Relaxed structures from a DFT study of these cases:
- bis(ethylcyclopentadienyl)ruthenium adsorbed on a full inhibitor layer of butylphosphonic acid (bound by BuPO3H2 → PC4H10O3* + ½ H2; 5.9 per nm²) on bare Mo(110)
- the reaction [C4H9O3P]H* + Ru(EtCp)2 → [C4H9O3P]Ru(EtCp)* + EtCpH (Ru(EtCp)2 = bis(ethylcyclopentadienyl)ruthenium) at a full inhibitor layer of butylphosphonic acid (bound by BuPO3H2 → PC4H10O3* + ½ H2; 5.9 per nm²) on bare Mo(110)
- the reaction Ru(EtCp)2 → C14H17Ru* + H* (by C-H scission; Ru(EtCp)2 = bis(ethylcyclopentadienyl)ruthenium) at a full inhibitor layer of butylphosphonic acid (bound by BuPO3H2 → PC4H10O3* + ½ H2; 5.9 per nm²) on bare Mo(110)
- the reaction Ru(EtCp)2 → Ru(EtCp)* + EtCp* (Ru(EtCp)2 = bis(ethylcyclopentadienyl)ruthenium) at a full inhibitor layer of butylphosphonic acid (bound by BuPO3H2 → PC4H10O3* + ½ H2; 5.9 per nm²) on bare Mo(110)
- bis(ethylcyclopentadienyl)ruthenium adsorbed on a full inhibitor layer of butylphosphonic acid (bound by BuPO3H2 → PC4H10O3* + ½ H2; 5.9 per nm²), less one molecule per cell, on bare Mo(110)
- the reaction Ru(EtCp)2 → C14H17Ru* + H* (by C-H scission; Ru(EtCp)2 = bis(ethylcyclopentadienyl)ruthenium) at a full inhibitor layer of butylphosphonic acid (bound by BuPO3H2 → PC4H10O3* + ½ H2; 5.9 per nm²), less one molecule per cell, on bare Mo(110)
- the reaction [C4H9O3P]H* + Ru(EtCp)2 → [C4H9O3P]Ru(EtCp)* + EtCpH (Ru(EtCp)2 = bis(ethylcyclopentadienyl)ruthenium) at a full inhibitor layer of butylphosphonic acid (bound by BuPO3H2 → PC4H10O3* + ½ H2; 5.9 per nm²), less one molecule per cell, on bare Mo(110)
- the reaction Ru(EtCp)2 → Ru(EtCp)* + EtCp* (Ru(EtCp)2 = bis(ethylcyclopentadienyl)ruthenium) at a full inhibitor layer of butylphosphonic acid (bound by BuPO3H2 → PC4H10O3* + ½ H2; 5.9 per nm²), less one molecule per cell, on bare Mo(110)

They can include metastable forms and reference structures, such as a clean host or a free molecule. Learned potentials proposed many of the starting structures, and made any amorphous part.

A slab (C46H98Mo88O24P8Ru), relaxed in r2SCAN+rVV10 with the first 44 atoms held:
265
Lattice="12.9631 0 0 -6.1003 11.8623 0 0 0 35" pbc="T T F"
Mo 6.482 0 6
Mo 9.15 0.539 6
Mo 11.819 1.078 6
Mo 1.525 1.618 6
Mo 4.194 2.157 6
Mo 6.863 2.696 6
Mo 9.532 3.235 6
Mo -0.762 3.774 6
Mo 1.906 4.314 6
Mo 4.575 4.853 6
Mo 7.244 5.392 6
Mo -3.05 5.931 6
Mo -0.381 6.47 6
Mo 2.288 7.01 6
Mo 4.957 7.549 6
Mo 7.625 8.088 6
Mo -2.669 8.627 6
Mo 0 9.166 6
Mo 2.669 9.706 6
Mo 5.338 10.245 6
Mo -4.957 10.784 6
Mo -2.288 11.323 6
Mo 0 0 8.223
Mo 2.669 0.539 8.223
Mo 5.338 1.078 8.223
Mo 8.007 1.618 8.223
Mo 10.676 2.157 8.223
Mo 0.381 2.696 8.223
Mo 3.05 3.235 8.223
Mo 5.719 3.774 8.223
Mo 8.388 4.314 8.223
Mo -1.906 4.853 8.223
Mo 0.763 5.392 8.223
Mo 3.431 5.931 8.223
Mo 6.1 6.47 8.223
Mo 8.769 7.01 8.223
Mo -1.525 7.549 8.223
Mo 1.144 8.088 8.223
Mo 3.813 8.627 8.223
Mo 6.482 9.166 8.223
Mo -3.813 9.706 8.223
Mo -1.144 10.245 8.223
Mo 1.525 10.784 8.223
Mo 4.194 11.323 8.223
Mo 4.186 2.147 10.442
Mo 4.562 4.846 10.426
Mo 7.236 5.375 10.429
Mo -3.036 5.925 10.445
Mo 7.632 8.109 10.425
Mo -2.652 8.63 10.436
Mo 6.489 0.001 10.465
Mo 9.168 0.542 10.467
Mo 11.814 1.082 10.478
Mo 1.518 1.609 10.452
Mo 6.863 2.682 10.455
Mo 9.525 3.223 10.459
Mo -0.762 3.763 10.458
Mo 1.885 4.302 10.469
Mo -0.378 6.481 10.472
Mo 2.289 7.003 10.45
Mo 4.945 7.55 10.459
Mo 0.007 9.159 10.505
Mo 2.67 9.715 10.475
Mo 5.345 10.26 10.466
Mo -4.951 10.799 10.455
Mo -2.276 11.319 10.458
Mo 5.721 3.814 12.527
Mo 6.015 6.491 12.541
Mo 8.807 7.018 12.458
Mo 2.722 0.567 12.585
Mo 5.293 1.059 12.648
Mo 7.982 1.694 12.626
Mo 2.995 3.267 12.585
Mo 8.333 4.369 12.61
Mo -1.906 4.877 12.577
Mo 0.739 5.412 12.629
Mo 3.481 5.886 12.585
Mo 3.78 8.596 12.632
Mo 6.559 9.135 12.553
Mo -3.842 9.691 12.621
Mo -1.107 10.196 12.594
Mo 10.654 2.193 12.682
Mo 0.388 2.656 12.661
Mo -1.598 7.531 12.737
Mo 1.195 8.092 12.664
Mo 1.528 10.867 12.669
Mo 4.251 11.31 12.661
Mo -6.062 11.81 12.689
O 8.394 5.806 14.293
O 6.452 7.788 14.329
O -1.372 8.808 14.498
O 3.267 4.567 14.57
O -2.079 5.945 14.647
O 7.703 2.37 14.725
O 5.368 1.261 14.85
O 0.353 2.506 14.773
O 1.089 8.364 14.809
O -3.892 9.822 14.817
O 4.259 11.169 14.844
O 2.764 0.476 14.888
O 10.767 2.336 14.893
O 5.691 3.8 14.869
O 0.869 5.336 14.888
O 4.023 8.243 14.905
O 1.74 11.273 14.852
O -5.706 11.641 14.893
H 4.706 3.994 14.961
H 3.718 0.445 15.128
P 6.306 2.368 15.306
P 9.515 6.066 15.32
P 5.454 8.173 15.429
P -4.357 11.164 15.363
H -3.656 8.29 15.453
P -0.198 8.784 15.495
H 5.431 10.305 15.527
P -0.886 2.601 15.639
P 2.213 5.136 15.56
H 3.048 7.193 15.586
H 0.522 10.796 15.598
H -0.429 4.68 15.712
P 3.009 11.378 15.695
H 9.646 1.575 15.787
O -3.653 7.462 16.01
O 5.871 9.555 16.033
O -0.132 10.225 16.125
O 2.751 6.454 16.204
H 9.419 3.937 16.338
O -0.919 4.037 16.296
O 9.218 0.91 16.406
H 5.381 6.047 16.46
H -0.888 6.801 16.612
H 11.914 0.521 16.724
H 1.765 3.107 16.69
C 9.149 4.943 16.671
H 8.052 4.973 16.706
H 2.556 9.309 16.739
C 5.707 7.037 16.794
H 6.796 6.993 16.916
C -0.431 7.737 16.941
C 2.196 4.062 17.002
C -0.768 1.518 17.07
C 6.379 2.374 17.108
C 2.955 10.261 17.098
C -4.072 11.158 17.143
H 3.256 3.881 17.221
H 0.601 7.491 17.223
H -3.016 10.866 17.233
H 5.461 0.436 17.316
H 0.296 1.469 17.316
H 7.4 2.077 17.364
H 4 10.082 17.369
H 1.969 0.332 17.49
H 6.246 3.403 17.461
H 4.353 1.762 17.581
H 8.087 9.22 17.636
C 5.381 1.427 17.771
H 3.963 7.595 17.936
H 6.977 10.54 17.917
H 10.354 2.098 18.031
H 0.461 4.898 17.963
H -2.165 5.071 18.031
C 9.726 5.277 18.041
H -2.239 8.357 17.95
C -4.938 10.248 18.008
C 5.032 7.448 18.101
C -1.161 8.342 18.141
H 1.133 10.863 18.098
C 1.488 4.644 18.23
H 9.605 6.346 18.243
C 11.394 1.92 18.305
H -0.848 9.383 18.273
C 2.199 10.765 18.326
H 5.441 8.411 18.425
H 1.983 5.577 18.522
H 2.561 11.76 18.6
H -1.183 2.859 18.713
H 9.073 3.418 18.919
H 4.82 5.455 18.876
H 4.948 11.762 18.931
H 1.099 2.708 19.096
C 9.069 4.485 19.166
H 8.012 4.767 19.246
C 5.218 6.422 19.212
H 2.067 8.81 19.207
C 5.619 1.312 19.269
H -1.083 6.512 19.28
C 11.439 0.827 19.368
H 6.648 0.974 19.437
H 3.585 3.179 19.36
C 1.474 3.686 19.422
H 6.288 6.267 19.396
C -0.865 7.573 19.428
C 2.387 9.816 19.504
C -4.519 10.289 19.472
H -1.395 11.227 19.459
H 12.483 0.619 19.632
H 0.209 7.635 19.636
H -3.469 9.997 19.558
H 5.547 2.299 19.735
H 3.457 9.735 19.73
H 3.613 0.7 19.805
H -4.577 11.321 19.839
C 4.642 0.352 19.924
H 7.62 8.351 19.993
C 2.837 3.521 20.078
H 0.757 4.055 20.163
H 3.456 7.003 20.332
C 7.58 9.388 20.343
H 6.533 9.706 20.311
H 9.609 1.406 20.386
H -2.128 4.486 20.416
H 3.186 4.467 20.495
C 9.767 4.709 20.499
C 4.525 6.849 20.501
H -2.726 7.988 20.46
C 10.652 1.178 20.624
C -1.65 8.09 20.625
H 0.554 10.301 20.553
C 1.628 10.258 20.745
H 9.673 5.749 20.821
H -1.445 9.149 20.808
H 2.812 2.79 20.888
H 5.873 4.113 20.868
H 4.937 7.793 20.867
H 4.836 0.234 20.991
H 11.071 2.06 21.115
H 1.947 11.257 21.055
H 10.659 0.357 21.345
H 9.348 4.081 21.285
H 4.635 6.107 21.295
H 7.903 9.401 21.386
H -1.401 7.541 21.535
H 1.791 9.579 21.585
H 6.975 1.816 21.75
C 6.519 4.006 21.726
C 7.102 2.79 22.198
H 6.719 6.111 22.464
H 3.39 1.347 22.557
C 6.965 5.066 22.571
H 2.98 3.965 23.116
H 8.171 0.286 23.207
H -1.928 10.948 23.191
H 5.533 0.217 23.261
C 7.912 3.09 23.342
C 3.605 1.135 23.608
H 9.797 2.171 23.574
C 7.817 4.5 23.564
C -1.53 11.824 23.707
Ru 5.823 3.639 23.759
C 3.649 3.715 23.926
H 2.646 0.853 24.062
C 8.824 2.164 24.082
C 8.327 0.73 24.192
C 4.082 2.393 24.262
H 8.333 5.042 24.343
H 9.05 0.108 24.721
H 7.378 0.693 24.728
H -1.35 11.541 24.746
C 4.223 4.635 24.854
H 4.068 5.702 24.87
H 9 2.574 25.08
C 4.933 2.51 25.408
C 5.021 3.888 25.77
H 5.405 1.693 25.931
H 5.574 4.29 26.604

A slab (C32H80Mo88O24P8), relaxed in r2SCAN+rVV10 with the first 44 atoms held:
232
Lattice="12.9631 0 0 -6.1003 11.8623 0 0 0 30" pbc="T T F"
Mo 6.482 0 6
Mo 9.15 0.539 6
Mo 11.819 1.078 6
Mo 1.525 1.618 6
Mo 4.194 2.157 6
Mo 6.863 2.696 6
Mo 9.532 3.235 6
Mo -0.762 3.774 6
Mo 1.906 4.314 6
Mo 4.575 4.853 6
Mo 7.244 5.392 6
Mo -3.05 5.931 6
Mo -0.381 6.47 6
Mo 2.288 7.01 6
Mo 4.957 7.549 6
Mo 7.625 8.088 6
Mo -2.669 8.627 6
Mo 0 9.166 6
Mo 2.669 9.706 6
Mo 5.338 10.245 6
Mo -4.957 10.784 6
Mo -2.288 11.323 6
Mo 0 0 8.223
Mo 2.669 0.539 8.223
Mo 5.338 1.078 8.223
Mo 8.007 1.618 8.223
Mo 10.676 2.157 8.223
Mo 0.381 2.696 8.223
Mo 3.05 3.235 8.223
Mo 5.719 3.774 8.223
Mo 8.388 4.314 8.223
Mo -1.906 4.853 8.223
Mo 0.763 5.392 8.223
Mo 3.431 5.931 8.223
Mo 6.1 6.47 8.223
Mo 8.769 7.01 8.223
Mo -1.525 7.549 8.223
Mo 1.144 8.088 8.223
Mo 3.813 8.627 8.223
Mo 6.482 9.166 8.223
Mo -3.813 9.706 8.223
Mo -1.144 10.245 8.223
Mo 1.525 10.784 8.223
Mo 4.194 11.323 8.223
Mo 4.187 2.148 10.444
Mo 4.562 4.844 10.428
Mo 7.235 5.375 10.429
Mo -3.036 5.925 10.445
Mo 7.632 8.11 10.424
Mo -2.651 8.63 10.436
Mo 6.49 0.002 10.466
Mo 9.167 0.542 10.468
Mo 11.814 1.082 10.478
Mo 1.518 1.61 10.452
Mo 6.862 2.681 10.457
Mo 9.525 3.223 10.46
Mo -0.762 3.763 10.458
Mo 1.885 4.303 10.47
Mo -0.378 6.481 10.472
Mo 2.289 7.003 10.451
Mo 4.944 7.549 10.458
Mo 0.007 9.159 10.505
Mo 2.67 9.715 10.475
Mo 5.345 10.26 10.465
Mo -4.949 10.8 10.454
Mo -2.275 11.32 10.459
Mo 5.721 3.811 12.532
Mo 6.015 6.489 12.538
Mo 8.807 7.019 12.456
Mo 6.56 9.138 12.548
Mo 2.723 0.568 12.584
Mo 7.979 1.694 12.631
Mo 2.995 3.267 12.587
Mo 8.332 4.369 12.608
Mo -1.906 4.878 12.576
Mo 0.738 5.413 12.631
Mo 3.481 5.886 12.587
Mo 3.78 8.595 12.631
Mo -3.841 9.692 12.622
Mo -1.107 10.197 12.594
Mo 5.295 1.058 12.652
Mo 10.651 2.192 12.684
Mo 0.385 2.658 12.661
Mo -1.598 7.532 12.734
Mo 1.196 8.093 12.664
Mo 1.529 10.866 12.67
Mo 4.251 11.31 12.662
Mo -6.061 11.81 12.689
O 8.393 5.809 14.288
O 6.457 7.794 14.317
O -1.374 8.809 14.495
O 3.266 4.565 14.575
O -2.081 5.939 14.649
O 7.696 2.347 14.731
O 0.346 2.514 14.773
O 1.086 8.362 14.81
O -3.89 9.822 14.819
O 4.258 11.162 14.845
O 2.769 0.478 14.879
O 5.359 1.247 14.874
O 10.759 2.334 14.896
O 5.691 3.785 14.876
O 0.87 5.337 14.891
O 4.028 8.244 14.9
O 1.74 11.26 14.856
O -5.701 11.644 14.892
H 4.707 3.981 14.969
H 3.722 0.462 15.129
P 6.303 2.352 15.321
P 9.512 6.058 15.32
P 5.46 8.173 15.421
P -4.35 11.168 15.359
H -3.656 8.28 15.463
P -0.202 8.78 15.495
H 5.435 10.304 15.528
P -0.893 2.605 15.639
P 2.213 5.138 15.563
H 3.052 7.193 15.584
H 0.516 10.791 15.606
H -0.439 4.682 15.718
P 3.008 11.362 15.698
H 9.641 1.558 15.797
O -3.657 7.45 16.017
O 5.878 9.553 16.03
O -0.136 10.218 16.133
O 2.755 6.457 16.204
H 9.406 3.917 16.308
O -0.931 4.039 16.299
O 9.218 0.891 16.417
H 5.393 6.041 16.432
H 8.026 4.941 16.646
H -0.89 6.789 16.593
H 11.92 0.523 16.718
H 1.761 3.114 16.7
C 9.123 4.916 16.65
H 2.562 9.284 16.724
C 5.724 7.028 16.772
H 6.816 6.981 16.875
C -0.442 7.725 16.934
C 2.192 4.07 17.01
C -0.769 1.52 17.067
C 6.405 2.383 17.122
C 2.96 10.232 17.093
C -4.058 11.173 17.138
H 3.25 3.889 17.237
H 0.588 7.483 17.223
H -3 10.887 17.225
H 0.295 1.476 17.314
H 5.489 0.456 17.418
H 7.43 2.087 17.36
H 4.006 10.053 17.356
H 1.98 0.349 17.48
H 6.288 3.421 17.456
H 8.113 9.234 17.643
H 4.39 1.794 17.664
C 5.422 1.463 17.842
H 0.454 4.92 17.947
H -2.264 8.327 17.93
H 6.999 10.55 17.924
H 10.348 2.086 18.029
H 4 7.545 17.966
C -4.914 10.264 18.011
H -2.257 5 18.099
C 9.638 5.221 18.051
C 5.077 7.42 18.097
C -1.188 8.314 18.132
H 1.141 10.809 18.116
C 1.475 4.661 18.229
C 11.389 1.911 18.302
H 9.52 6.29 18.266
H -0.882 9.355 18.281
C 2.208 10.711 18.334
H 5.476 8.389 18.415
H 1.972 5.593 18.521
H 2.568 11.702 18.627
H -1.193 2.849 18.719
H 8.961 3.353 18.886
H 4.93 5.423 18.873
H 4.96 11.746 18.909
H 1.07 2.73 19.1
C 8.897 4.42 19.118
H 7.83 4.668 19.081
C 5.332 6.393 19.192
H -1.115 6.467 19.242
H 2.111 8.732 19.16
C 5.692 1.398 19.34
H 6.413 6.253 19.309
C 11.438 0.811 19.356
H 3.545 3.181 19.414
C 1.439 3.71 19.425
C -0.903 7.527 19.41
H 6.723 1.063 19.501
C 2.41 9.735 19.489
C -4.488 10.316 19.471
H 12.482 0.612 19.626
H 0.169 7.59 19.631
H -3.436 10.024 19.554
H -1.301 11.315 19.62
H 3.482 9.668 19.715
H 5.63 2.404 19.775
H -4.543 11.351 19.83
H 3.692 0.788 19.903
C 4.724 0.458 20.041
H 7.652 8.384 20.007
C 2.788 3.549 20.109
H 0.708 4.084 20.151
H 6.57 9.741 20.321
H 9.593 1.35 20.362
H 3.635 6.912 20.438
H -2.777 7.918 20.426
C 7.616 9.422 20.352
H 3.137 4.506 20.503
C 9.436 4.678 20.516
C 4.718 6.795 20.525
H 0.568 10.172 20.538
C 10.638 1.141 20.608
H 10.5 4.432 20.572
C -1.704 8.021 20.605
C 1.639 10.124 20.74
H 9.331 5.731 20.791
H -1.506 9.077 20.807
H 2.739 2.843 20.94
H 5.125 7.751 20.865
H 4.917 0.39 21.114
H 11.037 2.027 21.108
H 1.952 11.107 21.101
H 10.654 0.317 21.324
H 8.914 4.081 21.267
H 4.915 6.054 21.302
H 7.942 9.439 21.393
H -1.463 7.459 21.51
H 1.794 9.406 21.548
